Relaxed surfaces of InAg4Cd (F-43m)

Miller indices refer to the conventional cell with roughly a = 7.7 Å. A slab's termination, or an adsorbate's site, needn't be the most stable one. Unless it was free, the lattice is the bulk crystal's, which may come from another functional.

A (110) slab (20 Ag, 5 Cd and 5 In atoms), relaxed in r2SCAN with the first 12 atoms held:
30
Lattice="5.5064 0 0 0 7.7872 0 0 0 26.7903" pbc="T T F"
In 0 0 11.331
Cd 2.753 1.947 11.331
Ag 1.376 4.866 11.331
Ag 4.131 4.866 11.331
Ag 0 2.921 12.706
Ag 2.753 6.814 12.708
Ag 1.378 0.973 14.084
Ag 4.129 0.973 14.084
In 2.753 3.894 14.084
Cd 0 5.84 14.084
Ag 0 2.921 15.461
Ag 2.753 6.814 15.46
Ag 0 3.559 7.539
Ag 2.753 6.137 7.55
Ag 1.378 0.948 8.13
Ag 4.129 0.948 8.13
In 2.753 3.522 8.618
Cd 0 6.179 8.591
Ag 0 2.582 10.04
Ag 2.753 7.134 10.035
Cd 2.753 2.031 16.512
In 0 7.784 16.511
Ag 1.368 4.861 16.806
Ag 4.138 4.861 16.806
Ag 2.753 6.617 18.522
Ag 1.369 1.216 18.928
Ag 4.137 1.216 18.928
Ag 0 3.67 19.02
In 2.753 3.776 19.298
Cd 0 6.455 19.292

A (110) slab (40 Ag, 10 Cd and 10 In atoms), relaxed in r2SCAN with the first 16 atoms held:
60
Lattice="7.7872 0 0 0 11.0128 0 0 0 28.1679" pbc="T T F"
Ag 2.921 0 12.706
Ag 6.814 2.753 12.708
Ag 2.921 5.506 12.706
Ag 6.814 8.26 12.708
Cd 5.84 0 14.084
Ag 0.973 1.378 14.084
In 3.894 2.753 14.084
Ag 0.973 4.129 14.084
Cd 5.84 5.506 14.084
Ag 0.973 6.884 14.084
In 3.894 8.26 14.084
Ag 0.973 9.635 14.084
Ag 2.921 0 15.461
Ag 6.814 2.753 15.46
Ag 2.921 5.506 15.461
Ag 6.814 8.26 15.46
Ag 1.069 6.927 7.811
Ag 6.139 8.366 7.782
Cd 6.449 5.547 8.087
Ag 3.734 5.298 8.408
Ag 1.055 4.069 8.478
Ag 0.773 9.673 8.535
In 3.448 8.255 8.584
Cd 5.962 0.025 8.783
In 3.447 2.496 8.846
Ag 0.755 1.394 9.199
Ag 6.265 2.963 9.175
Ag 3.022 10.846 9.71
Ag 7.362 7.731 10.129
Ag 1.91 5.997 10.294
Ag 4.73 6.804 10.926
Ag 4.605 4.027 11.173
Ag 4.948 9.537 11.221
Ag 4.973 1.29 11.256
Cd 1.825 2.893 11.525
In 7.264 5.25 11.48
In 7.783 10.92 11.541
Cd 2.107 8.477 11.556
Cd 1.825 2.613 16.643
In 7.783 5.599 16.627
Cd 2.107 8.042 16.612
In 7.264 0.257 16.687
Ag 4.973 4.216 16.912
Ag 4.948 6.982 16.947
Ag 4.605 1.48 16.995
Ag 4.73 9.715 17.242
Ag 1.91 10.522 17.873
Ag 7.362 8.789 18.039
Ag 3.022 5.673 18.458
Ag 6.265 2.544 18.993
Ag 0.755 4.113 18.969
In 3.447 3.01 19.322
Cd 5.962 5.482 19.385
Ag 0.773 6.846 19.633
In 3.448 8.264 19.583
Ag 1.055 1.437 19.69
Ag 3.734 0.208 19.76
Cd 6.449 10.972 20.081
Ag 6.139 8.153 20.386
Ag 1.069 9.592 20.357

A (111) slab (24 Ag, 6 Cd and 6 In atoms), relaxed in r2SCAN with the first 16 atoms held:
36
Lattice="5.5064 0 0 0 9.5374 0 0 0 27.8879" pbc="T T F"
Ag 2.753 1.59 11.133
Ag 0 6.358 11.133
In 0 3.179 11.696
In 2.753 7.948 11.696
Ag 1.376 0.794 13.382
Ag 4.131 0.794 13.382
Ag 2.753 3.18 13.382
Ag 1.378 5.563 13.382
Ag 4.129 5.563 13.382
Ag 0 7.949 13.382
Cd 0 3.179 15.068
Cd 2.753 7.948 15.068
Ag 0 0 15.629
Ag 2.753 4.769 15.629
In 2.753 1.59 16.192
In 0 6.358 16.192
In 0 9.096 7.83
Ag 1.356 1.936 8.721
Ag 4.15 1.936 8.721
Ag 1.385 6.735 8.713
Ag 4.121 6.735 8.713
Ag 2.753 9.096 9.045
Ag 0 4.346 9.109
Cd 2.753 4.331 9.498
Cd 0 0.018 10.868
Ag 0 1.943 17.554
Ag 2.753 6.641 17.833
Ag 1.389 9.057 17.934
Ag 4.118 9.057 17.934
Ag 1.376 4.278 18.214
Ag 4.13 4.278 18.214
Cd 0 6.719 19.259
Cd 2.753 1.917 19.508
Ag 0 2.681 20.169
Ag 2.753 8.428 20.262
In 0 9.458 20.639

A (311) slab (40 Ag, 10 Cd and 10 In atoms), relaxed in r2SCAN with the first 18 atoms held:
60
Lattice="9.5374 0 0 3.1791 10.544 0 0 0 26.1397" pbc="T T F"
Cd 6.358 0.959 11.016
Cd 7.948 6.231 11.016
Ag 1.591 2.396 11.896
Ag 3.18 7.668 11.896
In 6.358 3.834 12.777
In 7.948 9.106 12.777
Ag 3.973 1.678 13.069
Ag 8.742 1.677 13.071
Ag 9.537 4.314 13.071
Ag 5.563 6.95 13.069
Ag 10.332 6.949 13.071
Ag 11.127 9.586 13.071
Cd 3.179 4.793 13.364
Cd 4.769 10.065 13.364
Ag 6.359 0.958 14.244
Ag 7.949 6.23 14.244
In 1.59 2.396 15.124
In 3.179 7.668 15.124
Ag 2.134 5.642 8.016
In 4.475 1.132 8.063
Ag 4.5 4.347 8.178
Ag 9.529 7.279 8.247
In 6.707 6.122 8.314
Cd 2.01 2.83 8.41
Ag 9.081 4.471 8.36
Ag 9.093 1.54 8.455
Ag 10.129 10.235 8.512
Ag 5.021 10.438 8.545
Ag 6.664 2.811 8.749
Cd 2.797 8.276 8.695
Ag 7.577 9.008 8.945
Ag 5.34 8.117 10.209
Ag 4.16 2.831 10.553
Ag 8.528 3.204 10.742
In 1.585 5.225 10.735
Ag 9.95 8.489 10.728
Ag 4.873 5.477 10.796
In 12.694 10.509 10.765
Ag 3.23 0.137 10.944
Ag 6.399 8.488 15.197
Ag 9.103 0.108 15.414
Ag 4.664 3.065 15.391
Cd 7.886 3.346 15.371
Ag 10.513 5.461 15.393
Cd 9.561 8.693 15.373
Ag 5.393 5.713 15.501
Ag 4.417 0.431 16.144
Ag 5.237 10.086 17.193
Ag 2.923 5.689 17.354
In 7.68 5.688 17.492
In 6.854 0.133 17.723
Ag 10.068 4.053 17.722
Ag 10.094 7.082 17.711
Ag 7.743 8.611 17.663
Ag 2.72 8.862 17.671
Cd 2.934 2.472 17.787
Ag 9.657 1.277 17.894
Ag 5.161 4.273 17.932
Cd 5.151 7.355 17.953
Ag 7.461 2.854 18.111

A (100) slab (32 Ag, 8 Cd and 8 In atoms), relaxed in r2SCAN with the first 22 atoms held:
48
Lattice="7.7872 0 0 0 7.7872 0 0 0 29.9745" pbc="T T F"
Ag 0.973 0.973 12.066
Ag 2.921 2.921 12.066
Ag 4.866 4.866 12.066
Ag 6.814 6.814 12.066
Cd 5.84 1.947 13.04
Cd 1.947 5.84 13.04
Ag 2.921 0.973 14.014
Ag 0.973 2.921 14.014
Ag 6.814 4.866 14.014
Ag 4.866 6.814 14.014
In 0 0 14.987
In 3.894 3.894 14.987
Ag 4.866 0.973 15.96
Ag 6.814 2.921 15.96
Ag 0.973 4.866 15.96
Ag 2.921 6.814 15.96
Cd 1.947 1.947 16.934
Cd 5.84 5.84 16.934
Ag 6.814 0.973 17.908
Ag 4.866 2.921 17.908
Ag 2.921 4.866 17.908
Ag 0.973 6.814 17.908
In 0 0 7.848
Ag 5.038 0.684 8.2
Ag 7.104 2.749 8.2
Ag 0.684 5.038 8.2
Ag 2.749 7.104 8.2
Cd 2.278 2.278 8.577
Cd 5.509 5.509 8.577
Ag 4.831 2.956 9.892
Ag 2.956 4.831 9.892
Ag 6.711 1.077 10.356
Ag 1.077 6.711 10.356
In 3.894 0 11.093
In 0 3.894 11.093
In 3.894 0 18.881
In 0 3.894 18.881
Ag 2.817 2.817 19.619
Ag 4.97 4.97 19.619
Ag 0.938 0.938 20.083
Ag 6.849 6.849 20.083
Cd 6.172 1.616 21.397
Cd 1.616 6.172 21.397
Ag 3.21 1.145 21.775
Ag 1.145 3.21 21.775
Ag 6.642 4.577 21.775
Ag 4.577 6.642 21.775
In 3.894 3.894 22.126

A (331) slab (48 Ag, 12 Cd and 12 In atoms), relaxed in r2SCAN with the first 26 atoms held:
72
Lattice="11.0128 0 0 2.7532 12.0009 0 0 0 25.1191" pbc="T T F"
Ag 5.506 11.37 10.773
Ag 11.013 11.37 10.773
In 2.753 4.421 10.996
In 8.26 4.421 10.996
Ag 1.378 1.578 11.666
Ag 4.129 1.578 11.666
Ag 6.884 1.578 11.666
Ag 9.635 1.578 11.666
Ag 2.753 7.58 11.664
Ag 8.26 7.58 11.664
Cd 2.753 10.738 12.335
Cd 8.26 10.738 12.335
Ag 5.506 3.791 12.56
Ag 11.013 3.791 12.56
In 5.506 8.843 12.782
In 11.013 8.843 12.782
Ag 2.753 0 13.451
Ag 8.26 0 13.451
Ag 1.376 6 13.452
Ag 4.131 6 13.452
Ag 6.882 6 13.452
Ag 9.637 6 13.452
Cd 2.753 3.158 14.122
Cd 8.26 3.158 14.122
Ag 2.753 8.212 14.346
Ag 8.26 8.212 14.346
Ag 5.27 1.786 7.718
Ag 6.768 4.427 7.729
Ag 3.888 4.384 7.848
In 5.39 6.874 7.91
In 10.907 6.912 7.897
Ag 6.413 11.48 8.122
Ag 11.968 11.668 8.234
Ag 9.479 4.376 8.393
In 9.14 11.271 8.536
Ag 1.185 4.414 8.626
In 3.637 11.317 8.597
Cd 2.661 1.968 8.939
Cd 7.9 2.029 8.908
Ag 2.686 6.775 8.931
Ag 8.083 6.756 8.932
Ag 10.81 1.961 9.116
Ag 12.763 9.365 9.71
Ag 4.53 8.848 9.801
Ag 10.032 8.841 9.809
Ag 7.272 9.364 9.756
Ag 5.443 3.416 9.91
Cd 5.557 6.302 10.903
Cd 11.046 6.251 10.87
In 10.969 1.259 14.212
In 5.489 1.376 14.251
Ag 11.052 4.122 15.195
Ag 9.232 10.729 15.25
Ag 3.724 10.717 15.275
Ag 12.007 10.247 15.427
Ag 6.523 10.265 15.518
Ag 5.629 5.598 16.049
Ag 2.649 0.816 16.201
Ag 8.276 0.778 16.23
In 8.531 5.499 16.206
In 2.77 5.554 16.186
Cd 4.617 8.279 16.455
Ag 4.185 3.133 16.589
Cd 10.1 8.339 16.561
Ag 6.909 3.144 16.683
Ag 7.278 7.889 16.871
Ag 12.822 8.067 16.963
Cd 5.393 0.578 17.147
Cd 10.96 0.626 17.222
Ag 1.468 3.128 17.332
Ag 9.627 3.086 17.335
Ag 11.158 5.814 17.339

A (210) slab (48 Ag, 12 Cd and 12 In atoms), relaxed in r2SCAN with the first 28 atoms held:
72
Lattice="9.5374 0 0 -3.1791 14.2175 0 0 0 24.8488" pbc="T T F"
Ag 2.385 -0.001 10.683
Ag 7.154 0 10.684
Ag 0.795 7.109 10.684
Ag 5.564 7.108 10.683
Cd 3.179 4.976 11.118
Cd 6.358 12.085 11.118
Ag -0.001 1.066 11.554
Ag 6.358 4.621 11.553
Ag 3.178 8.175 11.554
Ag 0 11.73 11.553
In 0 4.265 11.989
In 3.179 11.374 11.989
Ag 2.385 2.133 12.425
Ag 7.154 2.132 12.424
Ag 0.795 9.24 12.424
Ag 5.564 9.242 12.425
Cd 4.769 0 12.859
Cd -1.59 7.109 12.859
Ag 4.768 3.199 13.295
Ag 1.59 6.754 13.294
Ag -1.591 10.307 13.295
Ag 4.769 13.863 13.294
In 4.769 6.398 13.73
In -1.59 13.507 13.73
Ag 2.385 4.264 14.165
Ag 7.154 4.266 14.166
Ag 0.795 11.374 14.166
Ag 5.564 11.373 14.165
Ag 0.192 2.043 7.7
Ag 2.908 3.76 7.792
Cd 2.76 0.847 7.936
Ag 5.216 2.262 7.865
Ag 7.295 0.519 8.022
Cd 6.443 7.777 8.036
Ag -0.065 7.894 8.226
In 6.5 13.408 8.205
Ag 0.499 4.974 8.412
In 2.825 6.638 8.431
Ag 6.419 10.564 8.568
Ag 5.262 4.95 8.877
Ag -0.699 11.996 8.859
Ag 4.104 9.086 9.07
Ag 3.977 11.915 9.083
Cd 7.66 3.19 9.2
Ag 1.644 13.542 9.249
Cd 1.555 10.285 9.321
Ag 7.91 6.024 9.731
Ag 1.467 2.854 9.964
In -1.404 9.297 10.423
In 4.721 2.124 10.583
Cd 3.193 9.271 14.233
Cd -0.085 2.075 14.331
Ag 6.448 8.51 14.876
Ag 0.023 5.236 15.137
Ag 3.655 2.027 15.504
In 6.27 0.94 15.602
In 0.241 8.044 15.674
Ag 3.061 11.886 15.73
Ag 0.678 13.49 15.954
Ag 5.351 13.522 16.038
Ag 2.576 6.261 16.136
Cd 4.997 4.516 16.268
Ag 7.322 6.228 16.315
Ag 1.383 0.684 16.363
Ag 7.996 3.196 16.513
Cd -1.834 12.069 16.7
In 1.528 3.484 16.824
Ag 0.566 10.724 16.806
In 5.156 10.399 16.95
Ag 4.958 7.442 16.972
Ag 2.685 9.005 16.956
Ag -1.821 9.213 17.171
